Relaxed crystal structures

Ti8Ru16Si8H (Imm2), no spin, relaxed in r2SCAN:
{"group": "Imm2", "cell": {"a": 11.979, "b": 8.408, "c": 8.474}, "sites": [["H", "2a", 0, 0, 0.1936], ["Si", "2a", 0, 0, 0.9781], ["Si", "2a", 0, 0, 0.5055], ["Si", "2b", 0, 0.5, -0.0001], ["Si", "2b", 0, 0.5, 0.5004], ["Si", "8e", 0.2509, 0.2507, 0.2501], ["Ti", "4d", 0, 0.2513, 0.2509], ["Ti", "4d", 0, 0.2519, 0.7488], ["Ti", "4c", 0.2516, 0, 0], ["Ti", "4c", 0.2522, 0, 0.5006], ["Ru", "4c", 0.1328, 0, 0.253], ["Ru", "4c", 0.126, 0, 0.748], ["Ru", "4c", 0.3762, 0, 0.2505], ["Ru", "4c", 0.3755, 0, 0.75], ["Ru", "8e", 0.1247, 0.2482, 0.0004], ["Ru", "8e", 0.125, 0.2497, 0.4999]]}

Ti4Os7IrSi4 (P-43m), relaxed in r2SCAN:
{"group": "P-43m", "cell": {"a": 6.006}, "sites": [["Ir", "1a", 0, 0, 0], ["Os", "1b", 0.5, 0.5, 0.5], ["Os", "3c", 0, 0.5, 0.5], ["Os", "3d", 0.5, 0, 0], ["Ti", "4e", 0.2503, 0.2503, 0.2503], ["Si", "4e", 0.7483, 0.7483, 0.7483]]}

Ti4VN5 (C2/m), relaxed in r2SCAN:
{"group": "C2/m", "cell": {"a": 9.899, "b": 2.985, "c": 7.311, "beta": 119.56}, "sites": [["V", "2a", 0, 0, 0], ["Ti", "4i", 0.2041, 0, 0.802], ["Ti", "4i", 0.4029, 0, 0.6045], ["N", "2c", 0, 0, 0.5], ["N", "4i", 0.2005, 0, 0.3007], ["N", "4i", 0.3987, 0, 0.1009]]}

CrTi4N5 (C2/m), relaxed in r2SCAN:
{"group": "C2/m", "cell": {"a": 9.86, "b": 2.985, "c": 7.298, "beta": 119.26}, "sites": [["Cr", "2a", 0, 0, 0], ["Ti", "4i", 0.199, 0, 0.7965], ["Ti", "4i", 0.4022, 0, 0.6016], ["N", "2c", 0, 0, 0.5], ["N", "4i", 0.1977, 0, 0.2963], ["N", "4i", 0.4015, 0, 0.0963]]}

Ti2WB5 (Cmcm), relaxed in r2SCAN:
{"group": "Cmcm", "cell": {"a": 3.203, "b": 29.385, "c": 3.046}, "sites": [["Ti", "4c", 0, 0.0446, 0.25], ["Ti", "4c", 0, 0.8658, 0.25], ["W", "4c", 0, 0.2204, 0.25], ["B", "4c", 0, 0.4852, 0.25], ["B", "4c", 0, 0.4257, 0.25], ["B", "4c", 0, 0.6037, 0.25], ["B", "4c", 0, 0.6632, 0.25], ["B", "4c", 0, 0.3046, 0.25]]}

Ti4VN5 (C2/m), relaxed in PBEsol:
{"group": "C2/m", "cell": {"a": 9.807, "b": 2.953, "c": 7.237, "beta": 119.51}, "sites": [["V", "2a", 0, 0, 0], ["Ti", "4i", 0.2046, 0, 0.8034], ["Ti", "4i", 0.402, 0, 0.6068], ["N", "2c", 0, 0, 0.5], ["N", "4i", 0.2004, 0, 0.2992], ["N", "4i", 0.4007, 0, 0.0999]]}

Ti4VN5 (P63/mmc), relaxed in r2SCAN:
{"group": "P6_3/mmc", "cell": {"a": 2.952, "c": 24.725}, "sites": [["V", "2c", "1/3", "2/3", 0.25], ["Ti", "4f", "1/3", "2/3", 0.5505], ["Ti", "4e", 0, 0, 0.1486], ["N", "2a", 0, 0, 0], ["N", "4f", "1/3", "2/3", 0.1001], ["N", "4f", "1/3", "2/3", 0.6992]]}

Ti4VN5 (Immm), relaxed in r2SCAN:
{"group": "Immm", "cell": {"a": 2.988, "b": 14.947, "c": 4.212}, "sites": [["V", "2a", 0, 0, 0], ["Ti", "4g", 0, 0.2012, 0], ["Ti", "4g", 0, 0.401, 0], ["N", "2c", 0.5, 0.5, 0], ["N", "4h", 0, 0.1993, 0.5], ["N", "4h", 0, 0.3991, 0.5]]}
